Relaxed surfaces of YAlSeS2 (Pnma)

Miller indices refer to the conventional cell with roughly a = 6.8 Å, b = 9.4 Å, c = 6.3 Å. A slab's termination, or an adsorbate's site, needn't be the most stable one. Unless it was free, the lattice is the bulk crystal's, which may come from another functional.

A (121) slab (16 Al, 32 S, 16 Se and 16 Y atoms), relaxed in r2SCAN+rVV10 with the first 32 atoms held:
80
Lattice="9.2302 0 0 -0.7438 13.2388 0 0 0 27.8633" pbc="T T F"
S 0.136 5.239 11.464
Y 0.179 2.45 11.747
Y 4.236 2.03 12.182
Al 2.494 5.247 12.278
Al 7.109 5.247 12.278
S -0.136 11.053 12.297
Al 2.122 11.866 12.278
Al 6.737 11.866 12.278
S 4.38 12.68 12.258
Y 0.752 8.464 12.373
Y 4.808 8.043 12.809
S 4.851 5.255 13.091
Se 7.513 7.485 13.387
S 2.098 3.239 13.533
S 2.889 9.855 13.537
Se 8.203 0.661 13.598
S 7.876 4.057 14.331
Se 1.771 6.635 14.266
S 6.341 10.681 14.327
Se 1.717 13.051 14.476
S 5.123 2.042 14.772
Y 4.422 12.492 15.055
Y 8.479 12.072 15.49
Al 2.865 2.05 15.586
Al 7.481 2.05 15.586
S 4.851 7.856 15.605
Al 2.494 8.669 15.586
Al 7.109 8.669 15.586
S 0.136 9.483 15.566
Y 5.739 5.267 15.681
Y 0.565 4.847 16.116
S 0.607 2.058 16.399
Se 1.752 0.09 7.468
S 6.405 4.512 7.516
Se 1.812 6.488 7.568
S 7.149 10.581 7.844
S 4.617 8.4 8.097
S 5.206 1.116 8.485
Y 4.391 5.805 8.67
Al 6.804 2.759 8.866
S 9.037 2.856 8.927
Y 8.673 5.533 8.865
Al 2.951 1.325 8.965
Al 2.338 8.321 9.037
Al 6.7 8.775 9.2
Y 5.193 11.822 9.171
Y -0.074 11.582 9.368
S -0.103 8.495 9.673
Se 2.587 10.642 9.894
Se 3.092 3.646 10.059
S 6.441 6.567 10.275
S 7.202 13.122 10.381
S 2.198 0.564 11.037
S 2.956 7.164 11.013
Se 5.877 9.909 11.111
Se 6.635 3.048 11.275
Se 3.339 4.249 16.589
S 7.776 6.733 16.826
Se 3.354 10.626 16.752
S 7.018 0.133 16.85
S 2.029 7.414 17.482
S 3.533 0.73 17.589
Se 6.882 3.651 17.804
Se 6.643 9.894 17.97
S 0.103 12.041 18.191
Y 0.075 8.953 18.495
Y 4.037 8.713 18.692
Al 2.53 11.76 18.663
Al 6.892 12.215 18.827
S 0.937 4.441 18.936
Al 7.023 5.972 18.898
Y 1.301 1.764 18.998
Al 3.17 4.538 18.997
Y 5.583 1.492 19.193
S 4.768 6.181 19.378
S 4.613 12.135 19.766
S 2.081 9.955 20.02
Se 8.162 0.809 20.295
S 3.569 2.785 20.347
Se 8.222 7.207 20.395

A (121) slab (16 Al, 32 S, 16 Se and 16 Y atoms), relaxed in r2SCAN+rVV10 with the first 32 atoms held:
80
Lattice="9.2302 0 0 -0.7438 13.2388 0 0 0 29.199" pbc="T T F"
S 0.136 12.084 12.132
Y 0.179 9.295 12.415
Y 4.236 8.875 12.85
Al 2.865 5.473 12.946
Al 7.481 5.473 12.946
S 5.123 6.286 12.926
Al 2.494 12.092 12.946
Al 7.109 12.092 12.946
Y 1.495 2.07 13.041
S 0.607 4.659 12.965
Y 5.552 1.65 13.477
S 4.851 12.1 13.759
Se 8.257 1.091 14.055
S 3.633 3.462 14.204
S 2.098 10.085 14.2
Se 8.203 7.507 14.266
Se 2.515 0.242 14.933
S 7.085 4.287 14.995
S 7.876 10.903 14.998
Se 2.461 6.657 15.144
S 5.123 8.887 15.44
Y 5.166 6.099 15.722
S 0.88 3.089 16.234
Y -0.008 5.678 16.158
S 5.594 1.463 16.273
Al 3.237 2.276 16.253
Al 7.852 2.276 16.253
Al 2.865 8.895 16.253
Al 7.481 8.895 16.253
Y 5.739 12.113 16.349
Y 0.565 11.692 16.784
S 0.607 8.904 17.067
Se 7.901 0.365 7.505
S 7.859 4.046 8.271
Se 2.017 12.981 8.336
S 6.651 10.426 8.432
S 5.127 2.229 8.82
Y 4.878 12.554 8.87
Al 7.576 1.966 9.215
S 4.528 7.632 9.37
Y -0.545 12.11 9.391
S 0.515 9.438 9.556
Al 3.045 1.674 9.711
Y 5.672 4.934 9.656
Al 6.493 8.724 9.831
Al 2.595 8.798 9.999
S 0.69 1.907 10.284
Y 0.229 4.609 10.275
Se 3.056 4.292 10.601
S 7.667 6.723 10.613
S 7.162 0.045 10.912
Se 3.538 10.799 10.917
Se 6.904 3.478 11.648
S 3.625 0.864 11.792
S 2.063 7.451 11.762
Se 6.725 9.753 12.002
Se 3.249 11.234 17.197
S 8.655 0.298 17.437
S 7.093 6.885 17.407
Se 3.814 4.27 17.551
S 3.555 7.704 18.287
Se 6.437 10.188 18.282
S 3.051 1.026 18.586
Se 7.661 3.457 18.598
Y 1.259 3.14 18.924
S 0.798 5.842 18.915
Al 7.379 12.19 19.2
Al 3.481 12.264 19.368
Y 5.046 2.814 19.543
Al 7.673 6.075 19.488
S 0.229 11.549 19.642
S 6.19 0.116 19.829
Y 1.289 8.878 19.808
Al 3.142 5.782 19.984
Y 5.096 8.433 20.329
S 5.591 5.519 20.379
S 3.323 10.561 20.767
S 2.858 3.702 20.928
Se 7.957 8.007 20.863
Se 2.816 7.384 21.694

A (101) slab (12 Al, 24 S, 12 Se and 12 Y atoms), relaxed in r2SCAN+rVV10:
60
Lattice="9.2302 0 0 0 9.5196 0 0 0 29.0949" pbc="T T F"
S 7.75 0.621 7.701
S 7.75 4.139 7.701
Y 5.769 2.38 8.208
Y 0.159 2.38 8.791
Se 2.985 2.38 8.783
S 4.963 5.155 9.186
S 4.963 9.125 9.186
Se 7.98 7.14 9.36
Al 7.242 4.861 9.837
Al 7.242 9.419 9.837
Al 2.954 0.096 10.178
Al 2.954 4.663 10.178
Se 2.431 7.14 10.451
S 0.711 0.461 10.639
Se 6.964 2.38 10.625
S 0.711 4.299 10.639
Y 5.213 7.14 11.229
Y 9.209 7.14 11.915
S 7.045 5.327 12.195
S 7.045 8.953 12.195
S 3.69 0.658 12.301
S 3.69 4.101 12.301
Y 1.48 2.38 12.509
Y 5.639 2.38 13.106
Se 8.302 2.38 13.923
S 0.868 5.328 13.909
Se 3.955 7.14 13.94
S 0.868 8.952 13.909
Al 3.237 0 14.547
Al 7.852 0 14.547
Al 3.237 4.76 14.547
Al 7.852 4.76 14.547
S 5.606 0.568 15.186
Se 2.52 2.38 15.155
S 5.606 4.192 15.186
Se 7.403 7.14 15.172
Y 0.836 7.14 15.988
Y 4.995 7.14 16.585
S 2.785 5.418 16.794
S 2.785 8.861 16.794
S 8.66 0.567 16.9
S 8.66 4.193 16.9
Y 6.496 2.38 17.18
Y 1.262 2.38 17.866
S 5.764 5.221 18.456
Se 8.741 7.14 18.47
S 5.764 9.058 18.456
Se 4.043 2.38 18.644
Al 3.52 4.856 18.917
Al 3.52 9.423 18.917
Al 8.463 0.101 19.258
Al 8.463 4.659 19.258
Se 7.725 2.38 19.735
S 1.511 0.395 19.909
S 1.511 4.365 19.909
Se 3.489 7.14 20.312
Y 6.315 7.14 20.304
Y 0.706 7.14 20.887
S 7.955 5.381 21.394
S 7.955 8.899 21.394

A (111) slab (12 Al, 24 S, 12 Se and 12 Y atoms), relaxed in r2SCAN+rVV10 with the first 22 atoms held:
60
Lattice="9.2302 0 0 4.2432 10.5728 0 0 0 27.7256" pbc="T T F"
Al 2.865 1.283 11.792
Al 7.48 1.283 11.792
S 7.876 7.083 12.043
S 0.607 0.517 12.065
Se 8.203 3.628 12.409
Y 5.738 8.655 12.947
S 5.123 5.307 13.093
Se 2.461 3.097 13.51
Y 9.795 8.391 13.492
S 7.876 10.34 13.617
Al 2.865 5.569 13.863
Al 7.48 5.569 13.863
S 7.085 0.798 14.109
Y 5.166 2.747 14.233
Se 3.27 8.042 14.216
S 9.838 5.832 14.633
Y 9.222 2.484 14.778
Se 6.758 7.51 15.316
S 0.88 0.048 15.661
S 7.085 4.055 15.683
Al 7.48 9.855 15.934
Al 12.096 9.855 15.934
S 4.67 1.571 6.898
S 12.077 9.185 7.984
Al 3.425 2.788 8.088
Se 3.015 5.024 8.091
Y 5.885 0.256 8.796
S 9.767 6.98 8.82
Se 6.939 5.278 8.98
S 7.916 1.855 9.549
Y 4.715 10.352 9.451
Se 7.476 9.72 9.638
S 1.995 2.181 9.708
Al 7.771 7.346 9.766
Y 9.606 4.471 9.875
Al 11.662 7.788 9.857
Y 4.593 5.022 10.484
S 4.696 7.793 10.484
S 5.021 2.135 11.318
Se 10.805 9.593 11.25
S 11.356 5.913 11.516
S 3.857 5.011 16.227
S 9.747 9.046 16.368
Se 3.988 1.555 16.639
Y 10.925 6.476 17.145
S 10.132 3.649 17.25
S 12.626 8.485 17.664
Se 7.792 1.278 17.807
Al 7.868 3.787 17.773
Y 5.42 6.707 17.877
Y 1.392 1.155 18.107
S 6.744 9.259 18.199
Al 3.521 3.959 18.394
Al 8.824 8.582 18.628
Se 8.398 6.247 18.687
S 5.941 4.037 19.022
Y 5.313 1.329 19.148
Se 3.111 5.931 19.544
S 2.965 2.302 19.896
S 9.903 9.576 20.187

A (120) slab (12 Al, 24 S, 12 Se and 12 Y atoms), relaxed in r2SCAN+rVV10 with the first 22 atoms held:
60
Lattice="6.2583 0 0 0 16.5755 0 0 0 26.547" pbc="T T F"
S 5.086 7.665 11.104
S 1.957 6.307 11.547
Y 2.717 3.705 11.93
S 5.086 15.297 12.039
Se 0.831 12.341 12.175
Al 3.129 0.087 12.299
Al 3.129 8.375 12.299
Se 5.427 4.408 12.424
S 1.172 1.452 12.559
Y 3.541 13.044 12.668
S 4.302 10.442 13.052
S 1.172 9.084 13.495
Y 0.412 6.482 13.879
S 4.302 1.498 13.988
Se 2.298 15.118 14.123
Al 0 2.864 14.248
Al 0 11.152 14.248
Se 3.96 7.185 14.372
S 1.957 4.229 14.508
Y 5.847 15.822 14.617
S 5.086 13.22 15
S 1.957 11.861 15.443
S 2.012 12.545 7.525
S 2.317 0.921 7.69
Se 0.776 6.698 8.129
S 4.798 9.634 8.07
Y 3.044 14.829 8.27
Se 5.857 15.185 8.368
Al 3.267 11.128 8.592
Al 3.073 2.751 8.775
Y 3.344 7.347 8.942
S 4.197 4.726 9.087
S 1.103 3.4 9.646
Y 0.549 0.793 9.928
Al 0.087 5.531 10.058
S 4.373 12.587 10.083
Se 2.172 9.636 10.215
Al 6.204 14.017 10.5
Se 4.162 1.605 10.6
Y 5.725 10.196 10.635
S 2.044 15.176 10.696
Se 1.033 1.346 15.947
S 5.173 4.35 15.851
Y 2.596 9.33 15.912
Al 3.075 5.509 16.047
Se 5.302 9.89 16.332
S 1.244 6.94 16.464
Al 3.216 13.995 16.489
Y 3.678 2.157 16.619
S 4.232 16.126 16.901
S 1.068 14.8 17.46
Y 0.214 12.18 17.605
Al 6.202 0.2 17.772
Al 0.138 8.398 17.955
Se 2.728 4.341 18.179
Y 6.173 4.697 18.277
Se 3.905 12.828 18.418
S 1.669 9.892 18.477
S 5.446 2.029 18.857
S 5.141 6.981 19.022
